Relaxed crystal structures

Ta2CF2 (P-3m1), relaxed in r2SCAN:
{"group": "P-3m1", "cell": {"a": 3.203, "c": 7.099}, "sites": [["C", "1a", 0, 0, 0], ["Ta", "2d", "1/3", "2/3", 0.1515], ["F", "2d", "1/3", "2/3", 0.6563]]}

Zr2CBr2 (P-3m1), relaxed in r2SCAN:
{"group": "P-3m1", "cell": {"a": 3.509, "c": 9.762}, "sites": [["C", "1a", 0, 0, 0], ["Zr", "2d", "1/3", "2/3", 0.1204], ["Br", "2d", "1/3", "2/3", 0.6812]]}
